Relaxed surfaces of Sn3Li7Ni (R3m)

Miller indices refer to the conventional cell with roughly a = 4.5 Å, c = 31.0 Å. A slab's termination, or an adsorbate's site, needn't be the most stable one. Unless it was free, the lattice is the bulk crystal's, which may come from another functional.

A (11-20) slab (28 Li, 4 Ni and 12 Sn atoms), relaxed in RPBE:
44
Lattice="7.974 0 0 2.658 10.382 0 0 0 21.1857" pbc="T T F"
Li 2.741 7.384 6.853
Sn 5.342 3.35 6.962
Sn 5.29 6.272 7.042
Li 5.111 9.164 7.107
Li 7.888 2.327 7.166
Li 7.844 5.218 7.16
Li 2.855 1.642 7.341
Li 2.866 4.639 7.276
Li 7.955 8.451 7.273
Sn 10.462 10.079 7.319
Ni 5.529 0.861 7.603
Sn 9.324 6.458 9.22
Ni 1.306 0.57 9.342
Sn 1.373 3.343 9.291
Li 6.567 7.296 9.45
Li 3.82 8.272 9.416
Sn 6.583 10.231 9.378
Li 4.151 2.575 9.467
Li 6.637 4.501 9.464
Li 4.025 5.401 9.585
Li 9.177 9.339 9.648
Li 6.753 1.615 9.66
Li 2.766 1.615 11.526
Li 5.19 9.339 11.537
Li 8.012 5.401 11.6
Li 8.138 2.575 11.719
Li 2.65 4.501 11.722
Li 2.58 7.296 11.736
Ni 5.293 0.57 11.844
Li 7.807 8.272 11.77
Sn 10.57 10.231 11.807
Sn 5.36 3.343 11.895
Sn 5.337 6.458 11.966
Ni 1.542 0.861 13.582
Li 6.842 1.642 13.845
Li 6.853 4.639 13.91
Li 3.968 8.451 13.912
Sn 6.475 10.079 13.867
Li 3.901 2.327 14.019
Li 3.857 5.218 14.025
Sn 9.277 6.272 14.144
Li 9.098 9.164 14.079
Sn 1.355 3.35 14.224
Li 6.728 7.384 14.332

A (11-20) slab with H added as an adsorbate (1 H, 28 Li, 4 Ni and 12 Sn atoms), relaxed in RPBE with the first 22 atoms held:
45
Lattice="7.974 0 0 2.658 10.382 0 0 0 21.1857" pbc="T T F"
Li 2.741 7.384 5.603
Sn 5.342 3.35 5.712
Sn 5.29 6.272 5.792
Li 7.888 2.327 5.916
Li 7.844 5.218 5.91
Li 5.111 9.164 5.857
Li 2.866 4.639 6.026
Li 7.955 8.451 6.023
Li 2.855 1.642 6.091
Sn 10.462 10.079 6.069
Ni 5.529 0.861 6.353
Sn 1.373 3.343 8.041
Sn 9.324 6.458 7.97
Ni 1.306 0.57 8.092
Sn 6.583 10.231 8.128
Li 4.151 2.575 8.217
Li 6.637 4.501 8.214
Li 6.567 7.296 8.2
Li 3.82 8.272 8.166
Li 4.025 5.401 8.335
Li 6.753 1.615 8.41
Li 9.177 9.339 8.398
Li 8.052 5.409 10.337
Li 5.227 9.258 10.302
Li 2.754 1.576 10.381
Li 2.667 4.512 10.446
Sn 2.685 10.257 10.427
Li 8.103 2.589 10.477
Li 2.644 7.308 10.53
Ni 5.385 0.582 10.565
Li 7.875 8.274 10.559
Sn 5.341 3.301 10.687
Sn 5.373 6.422 10.718
Ni 1.42 0.721 12.524
Li 6.891 4.628 12.648
Sn 6.528 10.099 12.561
Li 6.933 1.544 12.684
Li 3.868 5.208 12.759
Li 3.99 8.567 12.823
Li 3.936 2.313 12.894
Sn 1.411 3.329 12.908
Sn 9.295 6.256 12.88
Li 9.271 9.249 12.869
Li 6.774 7.4 13.058
H 2.952 10.364 13.422

A (11-20) slab with H added as an adsorbate (1 H, 28 Li, 4 Ni and 12 Sn atoms), relaxed in RPBE with the first 22 atoms held:
45
Lattice="7.974 0 0 2.658 10.382 0 0 0 21.1857" pbc="T T F"
Li 2.741 7.384 5.603
Sn 5.342 3.35 5.712
Sn 5.29 6.272 5.792
Li 7.888 2.327 5.916
Li 7.844 5.218 5.91
Li 5.111 9.164 5.857
Li 2.866 4.639 6.026
Li 7.955 8.451 6.023
Li 2.855 1.642 6.091
Sn 10.462 10.079 6.069
Ni 5.529 0.861 6.353
Sn 1.373 3.343 8.041
Sn 9.324 6.458 7.97
Ni 1.306 0.57 8.092
Sn 6.583 10.231 8.128
Li 4.151 2.575 8.217
Li 6.637 4.501 8.214
Li 6.567 7.296 8.2
Li 3.82 8.272 8.166
Li 4.025 5.401 8.335
Li 6.753 1.615 8.41
Li 9.177 9.339 8.398
Li 2.79 1.625 10.275
Li 5.197 9.335 10.289
Li 7.995 5.294 10.44
Li 8.183 2.543 10.452
Li 2.593 7.307 10.452
Sn 5.434 3.385 10.644
Li 2.786 4.549 10.647
Sn 5.319 6.433 10.616
Li 7.777 8.156 10.633
Sn 10.57 10.217 10.574
Ni 5.283 0.517 10.652
Ni 1.565 0.878 12.33
Li 6.863 1.646 12.59
Li 3.913 2.333 12.732
Li 3.967 8.429 12.654
Sn 6.451 10.023 12.665
Sn 9.365 6.255 12.839
Li 9.077 9.124 12.866
Sn 1.322 3.369 12.976
Li 6.722 4.694 13.004
Li 4.107 5.398 13.168
Li 6.602 7.218 13.473
H 5.654 5.754 14.025
